Relaxed surfaces of TiSi (Pnma)

Miller indices refer to the conventional cell with roughly a = 6.5 Å, b = 3.6 Å, c = 5.0 Å. A slab's termination, or an adsorbate's site, needn't be the most stable one. Unless it was free, the lattice is the bulk crystal's, which may come from another functional.

A (210) slab (16 Si and 16 Ti atoms), relaxed in RPBE:
32
Lattice="5.0411 0 0 0 9.8622 0 0 0 22.8466" pbc="T T F"
Si 4.278 4.432 7.236
Si 3.284 9.363 7.236
Ti 3.138 2.034 7.661
Ti 4.424 6.965 7.661
Si 0.676 2.638 7.902
Si 1.845 7.569 7.902
Ti 0.658 0.036 8.079
Ti 1.862 4.967 8.079
Si 4.378 1.702 9.828
Si 3.184 6.633 9.828
Ti 4.391 4.301 9.921
Ti 3.171 9.232 9.921
Ti 1.896 2.287 10.396
Ti 0.624 7.218 10.396
Si 1.761 4.875 10.624
Si 0.759 9.806 10.624
Si 3.28 3.922 12.223
Si 4.282 8.854 12.223
Ti 4.417 1.579 12.451
Ti 3.145 6.51 12.451
Ti 0.65 4.497 12.926
Ti 1.871 9.428 12.926
Si 1.857 2.164 13.018
Si 0.663 7.095 13.018
Ti 3.179 3.831 14.767
Ti 4.383 8.762 14.767
Si 3.196 1.228 14.945
Si 4.365 6.159 14.945
Ti 0.618 1.833 15.185
Ti 1.903 6.764 15.185
Si 0.763 4.365 15.611
Si 1.757 9.296 15.611

A (210) slab with Cl added as an adsorbate (1 Cl, 32 Si and 32 Ti atoms), relaxed in RPBE with the first 32 atoms held:
65
Lattice="-10.0821 0 0 -5.0411 -9.8622 0 0 0 22.8466" pbc="T T F"
Si -10.845 -5.43 5.986
Si -5.804 -5.43 5.986
Si -6.798 -0.499 5.986
Si -1.757 -0.499 5.986
Ti -11.985 -7.829 6.411
Ti -6.944 -7.829 6.411
Ti -10.7 -2.898 6.411
Ti -5.659 -2.898 6.411
Si -9.406 -7.224 6.652
Si -4.365 -7.224 6.652
Si -8.237 -2.293 6.652
Si -3.196 -2.293 6.652
Ti -14.465 -9.827 6.829
Ti -9.424 -9.827 6.829
Ti -8.22 -4.896 6.829
Ti -3.179 -4.896 6.829
Si -10.745 -8.16 8.578
Si -5.704 -8.16 8.578
Si -6.898 -3.229 8.578
Si -1.857 -3.229 8.578
Ti -10.732 -5.562 8.671
Ti -5.691 -5.562 8.671
Ti -6.912 -0.63 8.671
Ti -1.871 -0.63 8.671
Ti -13.227 -7.575 9.146
Ti -8.186 -7.575 9.146
Ti -9.458 -2.644 9.146
Ti -4.417 -2.644 9.146
Si -8.321 -4.987 9.374
Si -3.28 -4.987 9.374
Si -9.323 -0.056 9.374
Si -4.282 -0.056 9.374
Si -11.85 -5.942 10.972
Si -6.804 -5.942 10.969
Si -5.778 -1.025 10.979
Si -0.759 -1.011 10.973
Ti -10.715 -8.286 11.192
Ti -5.671 -8.284 11.192
Ti -6.919 -3.354 11.216
Ti -1.889 -3.358 11.183
Ti -9.443 -5.361 11.668
Ti -4.391 -5.36 11.666
Ti -8.202 -0.439 11.675
Ti -3.161 -0.425 11.667
Si -13.272 -7.704 11.763
Si -8.236 -7.694 11.757
Si -9.414 -2.765 11.768
Si -4.338 -2.762 11.858
Ti -11.961 -6.039 13.51
Ti -6.919 -6.022 13.508
Ti -5.716 -1.091 13.527
Ti -0.656 -1.082 13.513
Si -11.935 -8.634 13.697
Si -6.898 -8.624 13.68
Si -10.767 -3.705 13.653
Si -5.722 -3.701 13.71
Ti -4.436 -8.052 13.924
Ti -9.475 -8.025 13.926
Ti -8.186 -3.101 13.943
Si -4.334 -5.551 14.32
Ti -3.128 -3.124 14.3
Si -3.309 -0.523 14.323
Si -9.344 -5.492 14.353
Si -8.325 -0.569 14.362
Cl -2.874 -3.213 16.553

A (210) slab with OH added as an adsorbate (1 H, 1 O, 32 Si and 32 Ti atoms), relaxed in RPBE with the first 32 atoms held:
66
Lattice="-10.0821 0 0 -5.0411 -9.8622 0 0 0 22.8466" pbc="T T F"
Si -10.845 -5.43 5.986
Si -5.804 -5.43 5.986
Si -6.798 -0.499 5.986
Si -1.757 -0.499 5.986
Ti -11.985 -7.829 6.411
Ti -6.944 -7.829 6.411
Ti -10.7 -2.898 6.411
Ti -5.659 -2.898 6.411
Si -9.406 -7.224 6.652
Si -4.365 -7.224 6.652
Si -8.237 -2.293 6.652
Si -3.196 -2.293 6.652
Ti -14.465 -9.827 6.829
Ti -9.424 -9.827 6.829
Ti -8.22 -4.896 6.829
Ti -3.179 -4.896 6.829
Si -10.745 -8.16 8.578
Si -5.704 -8.16 8.578
Si -6.898 -3.229 8.578
Si -1.857 -3.229 8.578
Ti -10.732 -5.562 8.671
Ti -5.691 -5.562 8.671
Ti -6.912 -0.63 8.671
Ti -1.871 -0.63 8.671
Ti -13.227 -7.575 9.146
Ti -8.186 -7.575 9.146
Ti -9.458 -2.644 9.146
Ti -4.417 -2.644 9.146
Si -8.321 -4.987 9.374
Si -3.28 -4.987 9.374
Si -9.323 -0.056 9.374
Si -4.282 -0.056 9.374
Si -6.826 -5.958 10.979
Si -11.842 -5.943 10.974
Si -5.795 -1.011 10.971
Si -0.76 -1.01 10.969
Ti -10.715 -8.29 11.179
Ti -5.687 -8.286 11.219
Ti -6.93 -3.356 11.192
Ti -1.891 -3.353 11.191
Ti -9.441 -5.353 11.665
Ti -4.403 -5.373 11.676
Ti -8.201 -0.428 11.671
Ti -3.174 -0.428 11.669
Si -13.273 -7.696 11.768
Si -9.408 -2.761 11.757
Si -4.372 -2.775 11.759
Si -8.269 -7.692 11.862
Ti -11.95 -6.013 13.514
Ti -6.889 -6.025 13.527
Ti -5.682 -1.113 13.507
Ti -0.643 -1.092 13.509
Si -11.919 -8.638 13.65
Si -6.884 -8.632 13.716
Si -10.746 -3.693 13.678
Si -5.71 -3.707 13.694
Ti -4.419 -8.035 13.939
Ti -8.168 -3.094 13.922
Ti -3.126 -3.128 13.918
Si -9.298 -5.457 14.322
Si -3.226 -0.632 14.323
Ti -9.481 -8.076 14.366
Si -4.279 -5.504 14.364
Si -8.299 -0.561 14.358
O -9.662 -8.174 16.184
H -9.779 -8.879 16.834

A (210) slab with OH added as an adsorbate (1 H, 1 O, 32 Si and 32 Ti atoms), relaxed in RPBE with the first 32 atoms held:
66
Lattice="-10.0821 0 0 -5.0411 -9.8622 0 0 0 22.8466" pbc="T T F"
Si -10.845 -5.43 5.986
Si -5.804 -5.43 5.986
Si -6.798 -0.499 5.986
Si -1.757 -0.499 5.986
Ti -11.985 -7.829 6.411
Ti -6.944 -7.829 6.411
Ti -10.7 -2.898 6.411
Ti -5.659 -2.898 6.411
Si -9.406 -7.224 6.652
Si -4.365 -7.224 6.652
Si -8.237 -2.293 6.652
Si -3.196 -2.293 6.652
Ti -14.465 -9.827 6.829
Ti -9.424 -9.827 6.829
Ti -8.22 -4.896 6.829
Ti -3.179 -4.896 6.829
Si -10.745 -8.16 8.578
Si -5.704 -8.16 8.578
Si -6.898 -3.229 8.578
Si -1.857 -3.229 8.578
Ti -10.732 -5.562 8.671
Ti -5.691 -5.562 8.671
Ti -6.912 -0.63 8.671
Ti -1.871 -0.63 8.671
Ti -13.227 -7.575 9.146
Ti -8.186 -7.575 9.146
Ti -9.458 -2.644 9.146
Ti -4.417 -2.644 9.146
Si -8.321 -4.987 9.374
Si -3.28 -4.987 9.374
Si -9.323 -0.056 9.374
Si -4.282 -0.056 9.374
Si -11.842 -5.945 10.974
Si -6.806 -5.947 10.968
Si -5.8 -1.019 10.956
Si -0.763 -1.017 10.976
Ti -10.714 -8.294 11.186
Ti -5.664 -8.289 11.193
Ti -6.938 -3.36 11.195
Ti -1.897 -3.356 11.202
Ti -9.437 -5.364 11.676
Ti -4.394 -5.377 11.678
Ti -8.203 -0.442 11.67
Ti -3.19 -0.43 11.706
Si -13.265 -7.705 11.764
Si -8.247 -7.696 11.775
Si -9.42 -2.773 11.766
Si -4.381 -2.78 11.769
Ti -11.941 -6.051 13.519
Ti -6.901 -6.043 13.508
Ti -5.727 -1.149 13.473
Ti -0.648 -1.117 13.526
Si -6.837 -8.647 13.58
Si -11.904 -8.651 13.666
Si -10.765 -3.716 13.698
Si -5.724 -3.728 13.694
Ti -4.402 -8.046 13.943
Ti -8.181 -3.113 13.933
Ti -9.432 -8.059 14.036
Ti -3.155 -3.132 13.952
Si -9.319 -5.506 14.362
Si -4.277 -5.52 14.364
Si -8.305 -0.581 14.359
Si -3.221 -0.633 14.41
O -8.863 -9.281 15.699
H -9.571 -9.681 16.237

A (210) slab (32 Si and 32 Ti atoms), relaxed in RPBE with the first 32 atoms held:
64
Lattice="-10.0821 0 0 -5.0411 -9.8622 0 0 0 22.8466" pbc="T T F"
Si -10.845 -5.43 5.986
Si -5.804 -5.43 5.986
Si -6.798 -0.499 5.986
Si -1.757 -0.499 5.986
Ti -11.985 -7.829 6.411
Ti -6.944 -7.829 6.411
Ti -10.7 -2.898 6.411
Ti -5.659 -2.898 6.411
Si -9.406 -7.224 6.652
Si -4.365 -7.224 6.652
Si -8.237 -2.293 6.652
Si -3.196 -2.293 6.652
Ti -14.465 -9.827 6.829
Ti -9.424 -9.827 6.829
Ti -8.22 -4.896 6.829
Ti -3.179 -4.896 6.829
Si -10.745 -8.16 8.578
Si -5.704 -8.16 8.578
Si -6.898 -3.229 8.578
Si -1.857 -3.229 8.578
Ti -10.732 -5.562 8.671
Ti -5.691 -5.562 8.671
Ti -6.912 -0.63 8.671
Ti -1.871 -0.63 8.671
Ti -13.227 -7.575 9.146
Ti -8.186 -7.575 9.146
Ti -9.458 -2.644 9.146
Ti -4.417 -2.644 9.146
Si -8.321 -4.987 9.374
Si -3.28 -4.987 9.374
Si -9.323 -0.056 9.374
Si -4.282 -0.056 9.374
Si -11.844 -5.941 10.972
Si -6.803 -5.941 10.972
Si -5.8 -1.01 10.972
Si -0.759 -1.01 10.972
Ti -10.706 -8.283 11.201
Ti -5.665 -8.283 11.2
Ti -6.938 -3.352 11.2
Ti -1.897 -3.352 11.2
Ti -9.434 -5.367 11.676
Ti -4.393 -5.367 11.676
Ti -8.21 -0.436 11.676
Ti -3.17 -0.435 11.676
Si -13.266 -7.699 11.769
Si -8.225 -7.699 11.769
Si -9.419 -2.768 11.769
Si -4.378 -2.768 11.769
Ti -11.945 -6.032 13.517
Ti -6.904 -6.032 13.516
Ti -5.7 -1.101 13.517
Ti -0.658 -1.101 13.516
Si -11.927 -8.635 13.694
Si -6.886 -8.636 13.694
Si -10.759 -3.704 13.694
Si -5.717 -3.705 13.694
Ti -9.465 -8.03 13.936
Ti -4.424 -8.03 13.936
Ti -8.179 -3.099 13.936
Ti -3.138 -3.099 13.935
Si -9.319 -5.498 14.361
Si -4.278 -5.498 14.361
Si -8.325 -0.567 14.361
Si -3.284 -0.567 14.361
